Relaxed structures: amorphous SiO2/HfO2 with an oxide layer of 75% Ba and 25% Zr

Each slab has the added oxide between SiO2 below and HfO2 above. Learned potentials melted, quenched and relaxed it. DFT then relaxed only its middle, for up to 12 steps.

A slab (Ba6Hf24O106Si24Zr2), relaxed in r2SCAN:
162
Lattice="10.5 0 0 0 10.5 0 0 0 30" pbc="T T F"
O 1.267 0.123 5.478
O 2.345 2.781 5.65
O 0.49 7.967 5.582
O 6.557 0.323 5.672
O 9.202 10.196 5.719
O 3.813 0.568 5.79
O 9.549 5.747 5.971
Si 2.338 1.19 6.107
O 1.743 5.409 6.135
O 5.148 8.707 6.079
Si 0.176 9.542 6.05
O 7.135 4.186 6.296
Si 5.132 10.328 6.335
O 4.388 4.452 6.363
Si 0.481 6.482 6.368
O 7.004 6.656 6.392
Si 2.765 4.144 6.505
Si 7.849 10.387 6.603
Si 8.097 5.47 6.672
Si 6.256 7.944 7.01
Si 5.749 4.013 7.186
O 7.51 8.94 7.274
O 1.971 1.234 7.691
O 5.652 2.505 7.74
O 0.181 9.492 7.664
O 7.8 0.941 7.865
O 0.517 6.892 7.942
O 5.297 0.058 7.961
O 2.685 3.723 8.075
O 8.501 5.274 8.247
O 5.387 7.601 8.341
Si 6.307 1.23 8.512
O 5.978 4.854 8.577
Si 0.326 8.301 8.732
Si 2.272 2.344 8.821
Si 7.362 5.193 9.38
O 1.664 8.548 9.625
O 3.532 1.897 9.747
O 9.552 8.271 9.714
O 1.027 2.572 9.886
Si 5.749 7.435 9.884
O 7.179 6.665 10.009
O 6.413 1.324 10.118
O 6.089 8.932 10.449
O 7.716 4.15 10.547
O 4.768 6.63 10.884
O 2.189 0.15 11.135
Si 3.189 1.387 11.246
Si 1.949 9.03 11.165
Si 9.643 8.027 11.307
Si 0.885 2.856 11.51
O 9.575 6.469 11.648
Si 6.157 1.327 11.712
O 0.557 4.393 11.815
O 0.483 8.708 11.903
Si 6.762 8.96 11.901
O 3.094 8.417 12.03
O 8.372 8.752 12.006
O 4.572 1.242 12.061
O 2.404 2.547 12.082
Si 7.37 4.12 12.144
O 10.359 1.906 12.339
O 6.809 2.613 12.408
O 6.242 5.193 12.519
Si 5.18 6.454 12.477
O 6.696 10.485 12.484
Si 10.052 5.324 12.699
O 6.101 7.819 12.827
O 8.701 4.427 13.012
O 4.128 6.169 13.617
Si 10.349 1.55 13.966
O 0.21 5.953 14.005
Ba 2.221 7.761 14.227
O 0.193 10.48 14.266
O 8.825 1.721 14.6
Ba 8.324 9.508 14.681
O 0.883 2.472 14.808
Ba 3.652 2.525 14.84
O 6.031 3.21 15.405
O 6.139 8.499 15.714
Ba 5.295 5.877 16.028
Zr 7.613 2.5 16.101
Ba 0.582 4.716 16.25
O 3.817 0.451 16.635
Ba 0.916 0.452 16.663
O 7.293 0.5 16.687
O 3.125 4.138 16.68
O 8.536 4.139 16.735
O 3.249 7.618 16.659
Zr 5.55 9.847 16.883
O 9.747 1.947 18.189
O 9.562 9.326 18.348
O 1.902 2.241 18.489
O 7.213 2.481 18.473
O 1.825 5.827 18.508
O 4.399 5.829 18.484
O 7.107 5.976 18.546
O 9.637 6.025 18.468
O 6.992 9.251 18.545
O 4.453 2.341 18.554
Hf 3.137 7.537 18.593
O 4.43 9.346 18.557
O 1.888 9.441 18.554
Hf 3.223 4.073 18.672
Hf 8.363 4.296 18.742
Hf 8.402 0.566 18.814
Hf 3.314 0.65 18.878
Hf 8.45 7.634 18.978
Hf 0.541 2.284 19.991
O 9.921 4.022 19.999
Hf 5.824 2.418 20.058
Hf 0.572 5.85 20.054
Hf 5.712 5.855 20.08
Hf 0.568 9.337 20.079
Hf 5.732 9.282 20.168
O 9.891 0.545 20.279
O 4.705 0.603 20.344
O 4.667 4.11 20.285
O 4.622 7.585 20.265
O 9.864 7.655 20.372
O 1.951 0.613 20.52
O 7.215 0.633 20.468
O 1.898 4.081 20.456
O 7.188 4.15 20.492
O 1.878 7.592 20.461
O 7.184 7.634 20.564
O 0.793 2.358 22.185
O 6.039 2.364 22.191
O 0.784 5.862 22.189
O 6.037 5.858 22.176
O 0.786 9.352 22.191
O 6.039 9.354 22.184
O 3.317 2.356 22.384
O 8.566 2.36 22.379
O 3.31 5.858 22.377
O 8.564 5.861 22.388
O 3.314 9.356 22.379
O 8.565 9.361 22.392
Hf 2.202 0.606 22.67
Hf 7.453 0.61 22.674
Hf 2.201 4.107 22.668
Hf 7.45 4.111 22.669
Hf 2.196 7.607 22.673
Hf 7.452 7.609 22.669
Hf 4.785 2.357 23.773
Hf 10.037 2.36 23.768
Hf 4.787 5.857 23.761
Hf 10.035 5.859 23.776
Hf 4.785 9.355 23.766
Hf 10.037 9.359 23.778
O 0.83 0.609 24.141
O 6.079 0.607 24.142
O 0.83 4.111 24.141
O 6.079 4.114 24.141
O 6.078 7.604 24.137
O 3.639 0.605 24.197
O 8.89 0.616 24.202
O 3.639 4.109 24.194
O 8.888 4.108 24.198
O 0.829 7.61 24.151
O 3.638 7.607 24.193
O 8.887 7.61 24.203

A slab (Ba6Hf24O106Si24Zr2), relaxed in r2SCAN:
162
Lattice="10.5 0 0 0 10.5 0 0 0 30" pbc="T T F"
O 7.506 3.908 5.284
O 5.923 6.235 5.473
O 10.264 2.8 5.561
Si 6.281 4.722 6.045
Si 8.931 3.667 6.07
O 4.933 3.802 6.117
O 3.517 6.931 6.103
O 5.306 8.948 6.115
O 1.143 0.468 6.191
O 2.437 2.69 6.198
Si 5.055 7.336 6.339
O 4.754 1.205 6.409
O 9.44 5.187 6.38
Si 0.943 2.064 6.476
O 1.452 8.335 6.597
Si 3.985 2.627 6.746
O 1.377 5.684 6.922
Si 2.263 7.018 7.106
Si 4.836 10.209 7.074
Si 1.723 9.815 7.176
O 8.547 2.899 7.453
O 6.855 5.044 7.534
O 3.308 9.922 7.501
Si 10.419 5.594 7.601
O 5.298 7.05 7.926
O 0.447 2.175 8.046
O 3.798 2.827 8.35
O 10.167 6.987 8.378
O 5.816 10.239 8.38
Si 6.586 6.3 8.519
Si 9.658 3 8.631
O 7.691 7.498 8.584
O 1.031 9.946 8.598
O 2.628 7.058 8.686
O 10.247 4.505 8.783
Si 9.067 7.611 9.374
O 9.358 9.148 9.787
Si 3.713 2.39 9.919
Si 5.694 0.141 9.973
O 9.252 2.303 10.015
O 6.574 5.705 10.044
Si 0.416 9.571 10.02
O 5.166 1.717 10.227
Si 2.19 7.083 10.224
O 4.494 9.626 10.376
O 2.641 1.334 10.533
O 1.575 5.652 10.543
O 1.078 8.195 10.54
O 3.357 3.741 10.744
O 8.877 6.799 10.766
O 6.928 0.046 10.959
O 0.559 0.118 11.238
Si 7.733 5.699 11.235
O 3.413 7.393 11.227
O 8.477 4.283 11.29
Si 9.552 3.061 11.436
O 0.627 3.483 11.427
Si 1.998 4.378 11.429
Si 4.054 8.843 11.713
Si 1.994 0.641 11.882
O 2.866 9.808 12.335
Ba 7.751 8.748 12.501
O 7.176 6.128 12.645
O 5.225 8.402 12.661
O 9.22 2.367 12.819
O 2.349 4.737 12.927
Ba 6.757 1.906 12.954
O 1.837 1.479 13.235
Ba 4.671 5.88 13.377
Ba 0.601 3.77 14.339
O 7.591 10.399 14.447
O 4.789 9.835 14.852
O 6.373 4.191 15.08
O 2.873 8.058 15.244
Ba 2.379 0.194 15.398
O 5.54 7.295 15.376
O 10.331 6.29 15.483
O 2.684 5.386 15.602
Si 4.421 8.398 15.564
O 5.829 1.669 15.678
Zr 6.485 10.257 15.951
Si 5.931 3.173 16.208
Ba 7.711 6.309 16.192
Zr 1.382 6.947 16.334
O 4.387 3.531 16.813
Si 3.054 4.538 16.882
O 7.676 8.929 17.032
O 1.793 3.489 17.119
O 4.578 9.043 17.095
O 1.042 8.768 17.176
O 6.804 3.163 17.591
O 3.704 5.512 18.072
O 1.357 5.951 18.208
O 6.362 0.212 18.611
O 9.679 2.575 18.558
O 2.645 0.218 18.734
O 6.524 5.429 18.657
O 9.53 5.096 18.757
Hf 0.77 3.863 18.858
O 9.772 10.11 18.924
Hf 4.795 3.954 18.993
Hf 7.846 9.3 18.956
Hf 4.487 9.59 18.98
Hf 1.2 9.26 19.087
Hf 7.981 3.803 19.152
O 4.541 1.927 19.31
O 3.111 8.156 19.412
O 2.845 3.658 19.623
O 5.936 8.322 19.624
O 8.304 7.536 19.766
Hf 2.613 6.259 19.868
Hf 9.799 1.19 20.238
O 6.199 3.41 20.243
O 0.802 7.662 20.215
Hf 2.763 1.556 20.311
O 0.91 2.421 20.331
Hf 9.815 6.364 20.337
Hf 6.422 6.523 20.282
Hf 6.292 1.379 20.377
O 8.183 2.328 20.527
O 4.537 5.568 20.578
O 0.973 5.126 20.707
O 1.095 -0.001 20.808
O 4.529 0.07 20.846
O 8.05 5.222 20.84
O 7.924 10.405 20.781
O 2.777 1.183 22.447
O 6.278 1.187 22.447
O 9.778 1.182 22.448
O 2.776 6.43 22.431
O 6.274 6.434 22.43
O 9.78 6.431 22.434
O 2.777 3.901 22.631
O 6.279 3.906 22.634
O 9.781 3.901 22.629
O 2.776 9.156 22.638
O 6.278 9.159 22.641
O 9.777 9.155 22.638
Hf 1.029 5.018 22.913
Hf 4.527 5.017 22.912
Hf 8.031 5.017 22.91
Hf 1.027 10.27 22.929
Hf 4.527 10.27 22.929
Hf 8.028 10.271 22.931
Hf 2.778 2.433 24.029
Hf 6.279 2.435 24.028
Hf 9.78 2.435 24.028
Hf 2.776 7.676 24.02
Hf 6.277 7.677 24.02
Hf 9.777 7.679 24.021
O 1.031 1.136 24.405
O 4.529 1.135 24.404
O 8.029 1.138 24.406
O 1.028 3.58 24.447
O 4.527 3.578 24.445
O 8.031 3.58 24.443
O 1.03 6.381 24.389
O 4.526 6.38 24.388
O 8.026 6.383 24.384
O 4.525 8.821 24.449
O 1.025 8.823 24.451
O 8.028 8.823 24.453

A slab (Ba6Hf24O106Si24Zr2), relaxed in r2SCAN:
162
Lattice="10.5 0 0 0 10.5 0 0 0 30" pbc="T T F"
O 0.204 5.249 5.432
O 2.096 7.242 5.565
O 9.776 2.42 5.687
O 7.091 1.838 5.832
O 10 7.893 5.788
O 7.37 8.236 5.77
O 4.869 7.239 5.901
O 8.949 10.359 5.896
Si 0.604 6.722 6.053
Si 8.625 1.405 6.319
Si 10.411 3.842 6.269
O 4.255 3.054 6.437
Si 3.409 7.758 6.41
Si 8.78 8.806 6.369
O 3.461 9.398 6.435
Si 6.324 7.329 6.623
Si 5.748 2.313 6.72
O 7.015 5.874 6.812
O 1.421 3.504 6.852
O 5.224 0.851 7.241
O 9.135 4.276 7.182
O 2.651 1.291 7.428
Si 2.862 2.906 7.359
Si 3.783 0.12 7.466
O 6.499 3.457 7.592
Si 7.624 4.631 7.636
O 0.657 6.54 7.67
O 3.221 7.095 7.888
O 8.755 1.414 7.962
O 8.639 8.682 8.017
O 6.136 8.044 8.086
Si 1.826 6.92 8.711
O 3.176 3.6 8.817
O 3.758 9.966 8.927
Si 7.291 8.768 8.977
O 7.843 4.937 9.2
O 7.026 10.352 9.224
Si 8.165 1.042 9.416
O 1.612 8.345 9.461
O 2.016 5.783 9.815
O 7.293 2.329 9.893
Si 2.603 9.582 10.04
Si 2.257 4.196 10.054
O 0.736 3.607 10.202
Si 7.511 3.869 10.36
O 7.524 7.987 10.373
O 9.201 0.704 10.589
O 1.735 0.16 10.721
O 6.054 4.137 11.007
O 4.606 6.466 11.209
O 3.516 8.868 11.227
O 8.758 4.076 11.336
O 3.075 3.97 11.41
Si 10.341 3.787 11.56
Ba 5.508 0.912 11.812
Si 5.525 5.351 11.94
Si 7.3 7.731 12.011
Si 4.406 7.848 12.061
Ba 0.377 8.494 12.062
Si 9.297 1.105 12.256
O 5.873 8.578 12.272
O 10.339 2.427 12.409
O 0.411 5.072 12.369
O 6.86 6.166 12.37
O 7.808 1.539 12.685
O 8.547 8.071 12.866
Si 3.469 3.646 12.982
O 10.086 0.004 13.051
O 3.803 2.117 13.145
O 4.799 4.626 13.189
O 3.814 7.46 13.485
Si 0.928 5.116 13.945
O 2.253 4.142 13.954
O 1.389 6.69 14.13
Ba 7.574 3.688 14.425
Ba 1.55 1.158 14.611
Si 2.744 7.466 14.758
O 10.225 4.631 14.859
O 2.408 9.003 15.034
O 5.816 2.587 15.73
O 10.326 10.462 15.939
O 3.409 6.69 15.986
Ba 9.779 8.021 16.139
O 8.718 2.769 16.367
Ba 4.597 9.55 16.604
O 3.348 1.533 16.841
O 0.66 2.56 16.828
O 0.867 5.904 16.903
Hf 10.071 4.31 17.018
O 8.352 5.798 16.959
Zr 9.376 1.056 17.152
O 7.941 9.876 17.198
O 3.443 4.098 17.321
Hf 4.973 2.69 17.367
Hf 2.655 5.854 17.761
Hf 2.066 2.264 18.257
O 3.39 7.976 18.37
O 5.619 0.74 18.517
O 0.514 0.652 18.645
O 6.008 4.213 18.584
Hf 7.441 5.682 18.677
O 0.5 8.061 18.675
O 8.987 4.097 18.814
O 1.166 4.207 18.783
O 6.366 7.728 18.75
Hf 7.247 9.905 19.043
O 2.931 0.527 19.092
O 8.412 1.112 19.209
Hf 2.064 9.275 19.272
O 3.661 2.762 19.602
O 3.687 5.825 19.679
O 8.771 6.207 20.079
Hf 4.776 7.602 20.113
O 8.771 9.312 20.237
Zr 4.57 0.78 20.325
Hf 4.881 4.219 20.326
Hf 10.32 4.383 20.267
Hf 9.953 0.643 20.353
Hf 10.014 7.701 20.36
O 3.5 9.157 20.639
O 5.964 9.627 20.7
O 0.419 2.461 20.771
O 6.012 5.951 20.78
O 5.829 2.43 20.885
O 0.771 6.072 20.851
O 0.763 9.511 20.856
O 4.775 0.733 22.463
O 10.027 0.734 22.462
O 4.775 4.233 22.465
O 10.026 4.232 22.459
O 4.776 7.732 22.461
O 10.025 7.739 22.461
O 2.055 0.737 22.656
O 7.305 0.731 22.662
O 2.054 4.236 22.658
O 7.303 4.229 22.658
O 2.054 7.738 22.654
O 7.304 7.734 22.66
Hf 0.94 2.486 22.945
Hf 6.189 2.48 22.948
Hf 0.94 5.988 22.942
Hf 6.19 5.982 22.947
Hf 0.937 9.487 22.943
Hf 6.189 9.483 22.948
Hf 3.523 0.734 24.048
Hf 8.777 0.732 24.05
Hf 3.526 4.235 24.049
Hf 8.777 4.231 24.045
Hf 3.523 7.736 24.045
Hf 8.776 7.735 24.048
O 4.82 2.483 24.422
O 10.071 2.486 24.418
O 4.822 5.987 24.421
O 10.072 5.987 24.415
O 4.814 9.483 24.415
O 10.068 9.487 24.417
O 2.378 2.487 24.474
O 7.63 2.483 24.475
O 2.38 5.988 24.469
O 7.632 5.982 24.47
O 2.373 9.487 24.473
O 7.625 9.483 24.48

A slab (Ba6Hf24O106Si24Zr2), relaxed in r2SCAN:
162
Lattice="10.5 0 0 0 10.5 0 0 0 30" pbc="T T F"
O 7.592 0.254 5.502
O 5.003 0.852 5.492
O 8.409 8.034 5.507
O 10.147 10.115 5.728
O 2.281 0.068 5.779
O 4.732 4.597 5.942
O 7.334 5.437 5.879
O 6.743 2.852 6.048
Si 8.635 9.6 6.03
Si 6.46 1.243 6.162
O 3.147 2.494 6.245
O 2.041 4.934 6.216
Si 3.574 0.929 6.291
O 9.927 5.965 6.312
Si 8.407 6.592 6.338
Si 6.264 4.363 6.497
Si 3.355 4.049 6.63
Si 0.918 10.482 6.677
Si 0.693 5.272 7.083
O 0.814 1.424 7.399
O 8.428 9.501 7.639
O 0.218 3.897 7.748
O 3.861 0.274 7.766
O 6.341 0.931 7.755
O 7.872 6.981 7.83
O 5.873 8.886 7.946
O 0.94 9.397 7.881
O 6.105 4.55 8.129
O 3.555 4.084 8.256
O 1.153 6.205 8.311
Si 7.405 8.448 8.334
Si 5.293 10.36 8.407
Si 0.314 2.493 8.489
O 9.287 2.164 8.882
Si 4.897 4.13 9.17
Si 0.567 9.346 9.523
O 1.295 2.763 9.764
O 5.519 2.81 9.934
Si 0.964 6.424 9.873
O 0.114 7.825 9.946
O 7.399 8.399 9.942
O 5.115 10.426 9.987
O 9.906 10.412 10.034
Si 9.17 1.349 10.262
O 4.516 5.084 10.393
O 0.22 5.109 10.545
O 1.835 9.693 10.478
O 2.372 6.65 10.622
O 7.627 1.216 10.694
O 4.903 7.548 10.723
Si 0.58 3.549 11.024
Si 6.455 2.291 11.153
Si 3.887 6.339 11.229
Si 6.414 7.933 11.154
O 9.891 2.407 11.295
Si 5.107 10.365 11.594
O 7.178 3.451 11.991
O 7.087 6.762 11.989
O 5.563 1.327 12.147
O 6.25 9.301 12.075
Si 2.13 10.025 12.052
O 3.731 9.902 12.231
O 1.67 0.989 12.455
O 1.245 3.717 12.464
O 3.705 6.165 12.786
O 1.431 8.965 13.096
O 8.687 5.213 13.273
Si 8.013 3.727 13.393
Ba 1.009 6.295 13.422
Si 7.961 6.719 13.385
O 9.111 7.817 13.48
Zr 0.633 2.14 13.74
O 9.164 2.616 13.674
Ba 8.075 10.313 13.912
O 0.054 0.233 14.552
O 6.964 3.674 14.594
O 6.969 6.852 14.637
Si 1.119 9.472 14.682
Ba 4.724 5.81 15.336
O 1.372 2.83 15.409
O 2.481 9.902 15.385
O 0.485 8.255 15.602
O 2.008 5.867 15.81
O 7.992 1.254 15.983
O 9.546 4.378 16.279
Hf 7.75 3.393 16.493
Ba 8.561 7.13 16.657
Hf 0.993 4.397 16.811
Ba 3.761 0.875 17.005
O 6.468 4.815 17.116
Ba 0.127 0.884 17.294
Zr 1.82 7.626 17.25
O 6.061 9.56 17.28
O 6.064 2.353 17.452
O 3.782 7.668 17.532
Hf 7.195 0.636 17.726
O 0.454 6.133 17.871
O 3.473 4.991 18.144
O 1.589 9.475 18.121
O 8.745 9.767 18.144
O 8.666 2.45 18.187
O 1.322 3.013 18.213
Hf 5.222 4.031 18.651
Hf 5.201 8.443 18.783
O 3.971 2.408 18.987
O 8.592 6.182 18.987
O 4.101 10.072 19.123
O 5.461 6.259 19.273
O 1.716 7.421 19.585
O 7.128 0.81 19.778
Hf 0.001 6.122 19.864
Hf 3.294 6.056 19.928
Hf 2.374 2.884 20.014
O 6.824 4.057 20.004
O 6.93 8.252 19.967
Hf 2.436 9.551 19.967
Hf 8.332 2.612 20.112
Hf 8.463 9.648 20.117
O 1.875 0.927 20.22
O 1.597 4.879 20.25
Hf 7.196 6.119 20.274
O 9.503 0.912 20.616
O 4.179 4.347 20.637
O 9.505 4.347 20.613
O 4.031 7.968 20.552
O 9.678 7.967 20.613
O 2.979 2.663 22.209
O 8.227 2.666 22.22
O 2.976 6.167 22.213
O 8.223 6.169 22.226
O 2.974 9.658 22.209
O 8.222 9.662 22.222
O 0.255 2.664 22.414
O 5.508 2.662 22.41
O 0.252 6.164 22.414
O 5.506 6.162 22.407
O 0.251 9.659 22.418
O 5.503 9.66 22.415
Hf 4.394 0.91 22.692
Hf 9.642 0.911 22.704
Hf 4.392 4.411 22.692
Hf 9.64 4.412 22.707
Hf 4.389 7.91 22.695
Hf 9.636 7.912 22.708
Hf 1.732 2.66 23.797
Hf 6.977 2.66 23.804
Hf 1.727 6.16 23.8
Hf 6.972 6.161 23.807
Hf 1.731 9.658 23.799
Hf 6.976 9.66 23.807
O 0.585 0.912 24.226
O 3.025 0.908 24.163
O 5.83 0.912 24.226
O 8.272 0.913 24.175
O 0.584 4.414 24.228
O 3.026 4.407 24.166
O 5.829 4.414 24.224
O 8.272 4.409 24.181
O 0.583 7.909 24.231
O 3.025 7.913 24.173
O 5.829 7.908 24.226
O 8.272 7.916 24.187

A slab (Ba6Hf24O106Si24Zr2), relaxed in r2SCAN:
162
Lattice="10.5 0 0 0 10.5 0 0 0 30" pbc="T T F"
O 1.678 7.81 5.329
O 2.26 10.498 5.562
O 1.025 2.388 5.772
O 1.518 5.007 5.827
O 9.948 6.637 5.794
O 4.038 8.484 5.981
O 7.526 5.428 6.1
Si 1.042 6.544 6.111
Si 2.509 8.99 6.087
Si 2.102 1.363 6.437
O 3.497 2.172 6.427
O 5.747 3.474 6.502
Si 0.705 3.779 6.547
O 9.637 4.157 6.52
O 5.216 6.1 6.462
O 5.687 0.768 6.587
Si 9.001 5.64 6.649
Si 6.244 4.941 6.948
Si 4.978 2.168 7.042
Si 4.938 7.596 6.99
O 6.199 8.6 7.262
O 2.074 9.091 7.64
O 1.365 6.654 7.71
Si 6.011 10.142 7.728
O 1.629 1.094 7.986
O 0.963 3.523 8.149
O 8.922 6.267 8.141
O 7.383 0.137 8.396
O 9.574 1.588 8.445
O 4.189 7.248 8.358
O 6.573 4.87 8.555
Si 1.471 7.997 8.635
O 4.911 2.234 8.685
Si 0.591 2.062 8.789
O 4.709 10.22 8.754
O 10.448 8.305 9.062
Si 8.236 1.189 9.264
O 7.399 2.565 9.332
Si 9.403 7.069 9.444
Si 4.647 1.007 9.744
Si 6.914 3.977 9.854
Si 3.863 7.34 9.947
O 2.302 7.837 9.998
O 8.156 7.677 10.324
O 3.212 1.032 10.445
O 0.887 2.07 10.36
O 10.214 6.099 10.465
O 8.699 0.615 10.663
O 8.075 4.664 10.712
O 3.992 5.91 10.659
O 5.623 3.879 10.836
O 4.686 8.399 10.836
O 5.749 0.938 10.956
O 2.973 3.564 11.049
Si 2.28 2.127 11.234
Si 4.238 4.5 11.377
Ba 0.273 10.13 11.441
Si 9.377 5.179 11.548
Si 7.951 7.643 11.946
O 10.13 4.096 12.358
O 6.445 7.643 12.526
Si 4.952 8.346 12.451
Si 5.824 0.754 12.564
O 1.921 1.522 12.638
O 8.666 6.318 12.573
O 8.721 8.921 12.564
O 4.348 4.569 13.002
O 5.054 9.892 12.991
O 7.287 0.595 13.275
O 5.107 1.994 13.315
O 3.89 7.625 13.35
Si 8.445 9.981 13.812
O 9.795 0.331 13.948
Ba 8.744 2.866 13.985
Si 5.009 3.46 14.058
O 6.423 4.015 14.512
Ba 1.493 1.518 15.034
O 7.865 9.147 15.031
O 3.819 3.319 15.189
Ba 3.408 6.236 15.218
O 0.312 3.752 15.426
Ba 7.449 6.379 15.37
Ba 5.867 10.061 16.215
O 5.377 7.62 16.532
O 9.109 2.023 16.971
O 4.974 5.098 17.069
Hf 10.279 3.674 17.239
O 9.033 5.343 17.177
O 5.349 1.949 17.345
Zr 3.95 3.397 17.286
O 1.789 2.539 17.464
Hf 5.436 6.76 18.305
O 7.415 7.769 18.414
O 3.468 7.547 18.628
Zr 8.858 1.086 18.736
O 7.044 10.443 18.688
O 3.157 4.869 18.775
O 0.43 5.017 18.811
O 0.147 7.577 18.817
O 3.489 10.438 18.834
O 0.197 10.469 18.765
Hf 8.831 6.406 18.934
O 6.947 5.394 18.953
O 3.716 2.383 19.14
Hf 1.875 1.299 19.221
Hf 5.545 1.381 19.339
O 10.218 2.506 19.31
Hf 1.867 6.525 19.27
O 7.428 2.425 19.456
O 5.432 8.025 20.101
Hf 7.184 9.043 20.254
Hf 0.092 9.104 20.339
Hf 3.648 9.083 20.283
Hf 3.619 3.915 20.506
Hf 0.266 3.964 20.515
Hf 6.91 4.128 20.463
O 8.839 7.898 20.564
O 1.893 8.008 20.646
O 1.864 2.735 20.695
O 8.885 5.013 20.723
O 8.856 10.486 20.73
O 5.374 2.798 20.784
O 5.362 10.464 20.839
O 1.788 0.012 20.868
O 5.211 5.277 20.906
O 1.858 5.313 20.951
O 0.084 4.098 22.548
O 3.581 4.096 22.545
O 7.084 4.097 22.546
O 3.583 9.347 22.534
O 7.081 9.349 22.534
O 0.084 9.352 22.532
O 0.083 1.377 22.73
O 3.582 1.373 22.728
O 7.083 1.373 22.732
O 0.084 6.623 22.728
O 3.583 6.62 22.739
O 7.084 6.621 22.738
Hf 1.832 0.258 23.016
Hf 5.332 0.257 23.014
Hf 8.833 0.26 23.015
Hf 1.832 5.506 23.029
Hf 5.333 5.507 23.03
Hf 8.834 5.506 23.03
Hf 0.083 2.839 24.128
Hf 3.583 2.839 24.124
Hf 7.083 2.839 24.126
Hf 0.084 8.094 24.115
Hf 3.583 8.095 24.121
Hf 7.084 8.095 24.12
O 1.833 1.689 24.547
O 5.331 1.69 24.544
O 8.833 1.69 24.548
O 1.834 4.132 24.501
O 5.332 4.132 24.499
O 8.832 4.132 24.502
O 1.832 9.385 24.486
O 5.331 9.386 24.488
O 8.829 9.385 24.484
O 1.828 6.945 24.55
O 5.333 6.945 24.553
O 8.837 6.946 24.55

A slab (Ba6Hf24O106Si24Zr2), relaxed in r2SCAN:
162
Lattice="10.5 0 0 0 10.5 0 0 0 30" pbc="T T F"
O 5.72 2.302 5.428
O 0.426 2.668 5.363
O 3.056 2.138 5.486
O 8.345 2.953 5.516
O 6.562 4.777 5.994
Si 6.883 3.196 6.124
Si 9.728 3.36 6.224
Si 4.426 1.811 6.276
Si 1.737 2.535 6.319
O 10.031 4.957 6.349
O 4.343 6.039 6.318
O 3.531 8.483 6.397
O 1.696 6.511 6.497
O 4.562 0.267 6.653
Si 3.181 6.99 6.898
Si 5.746 5.693 7.043
O 1.871 3.975 7.088
Si 0.891 5.282 7.189
O 1.403 1.349 7.395
O 6.633 6.939 7.531
Si 4.098 9.515 7.519
O 4.299 2.592 7.699
O 6.863 2.815 7.718
O 9.836 2.84 7.778
O 9.449 0.381 8.253
Si 0.095 1.511 8.351
O 5.412 4.876 8.404
O 5.341 8.984 8.409
Si 5.512 3.273 8.518
O 3.284 7.019 8.533
O 10.259 8.259 8.462
O 7.892 8.933 8.58
O 0.522 5.616 8.727
Si 6.588 8.017 8.735
O 2.936 9.624 8.671
Si 9.311 9.471 9.072
Si 0.056 6.997 9.435
Si 2.777 8.202 9.552
O 0.678 1.605 9.867
O 5.63 2.917 10.082
O 9.214 6.491 10.218
O 6.647 7.374 10.213
O 1.366 7.646 10.228
O 9.391 9.666 10.644
O 3.761 8.465 10.797
Si 7.755 6.434 10.97
O 7.044 4.995 11.141
Si 1.576 1.571 11.209
O 2.487 2.942 11.228
O 2.285 0.071 11.431
Ba 6.686 0.342 11.462
Si 6.06 3.705 11.52
O 4.593 4.206 12.123
Si 3.349 9.416 12.062
O 6.846 2.635 12.352
Si 3.017 3.97 12.421
O 8.194 7.062 12.397
O 0.626 1.67 12.531
O 2.323 5.489 12.62
O 4.565 10.075 12.787
Ba 10.461 9.411 12.911
O 2.523 8.283 13.017
O 7.784 9.528 13.38
O 5.929 7.473 13.587
Si 7.492 7.97 13.593
Si 2.419 6.749 13.711
O 2.535 3.173 13.769
Si 1.295 2.009 14.052
Ba 9.539 4.985 14.442
O 6.067 4.92 14.459
O 2.032 0.71 14.596
O 3.78 6.468 14.563
Si 5.417 6.38 14.72
O 1.146 6.91 14.714
O 0.137 2.668 14.909
O 8.255 7.426 14.895
O 5.884 2.272 15.326
Ba 4.214 9.406 15.432
Si 6.419 3.765 15.65
Ba 8.177 1.062 15.83
O 8.005 3.745 15.897
O 5.806 7.036 16.12
Ba 3.567 2.469 16.324
O 9.419 9.031 16.826
O 6.415 9.542 16.792
O 5.52 4.294 16.888
Zr 7.619 7.707 16.872
Zr 0.555 7.77 16.863
O 2.082 9.067 16.851
O 9.459 6.226 16.957
O 4.064 0.692 18.269
O 1.183 6.363 18.312
O 7.307 6.158 18.372
O 0.535 0.736 18.529
O 7.746 0.767 18.498
Hf 9.225 4.854 18.505
O 0.538 3.741 18.597
O 3.867 3.433 18.707
O 7.616 3.617 18.692
O 4.021 5.939 18.689
O 4.167 8.736 18.678
O 0.513 8.713 18.778
O 7.664 8.672 18.774
Hf 2.356 9.936 18.788
Hf 5.865 9.975 18.762
Hf 5.737 4.742 18.87
Hf 9.377 10.028 19.008
Hf 2.339 4.835 19.134
O 9.391 6.184 19.995
Hf 4.073 2.016 20.129
Hf 7.637 2.15 20.118
Hf 0.536 2.166 20.089
O 2.352 0.949 20.243
O 5.836 0.962 20.187
Hf 0.637 7.324 20.213
Hf 7.545 7.278 20.216
Hf 4.127 7.358 20.162
O 5.845 6.172 20.432
O 9.353 0.949 20.455
O 5.793 3.457 20.544
O 2.345 8.715 20.527
O 2.238 3.453 20.649
O 9.345 3.46 20.573
O 2.312 6.16 20.621
O 5.881 8.717 20.566
O 9.352 8.684 20.649
O 0.58 2.312 22.275
O 4.082 2.312 22.272
O 7.59 2.31 22.275
O 0.579 7.563 22.264
O 4.081 7.564 22.265
O 7.585 7.559 22.267
O 0.578 4.837 22.467
O 4.079 4.836 22.468
O 7.582 4.836 22.467
O 0.579 10.09 22.459
O 4.083 10.09 22.461
O 7.583 10.087 22.456
Hf 2.329 8.976 22.745
Hf 5.831 8.973 22.748
Hf 9.331 8.97 22.745
Hf 2.327 3.723 22.758
Hf 5.83 3.724 22.759
Hf 9.33 3.719 22.762
Hf 0.579 1.055 23.854
Hf 4.082 1.059 23.854
Hf 7.583 1.052 23.854
Hf 0.578 6.311 23.851
Hf 4.078 6.312 23.851
Hf 7.581 6.309 23.853
O 2.332 2.349 24.229
O 9.331 2.347 24.237
O 5.83 2.35 24.228
O 2.327 7.603 24.217
O 5.826 7.604 24.223
O 9.33 7.602 24.223
O 2.327 5.162 24.281
O 5.83 5.164 24.281
O 9.328 5.16 24.284
O 2.33 10.408 24.273
O 5.835 10.408 24.277
O 9.329 10.403 24.275
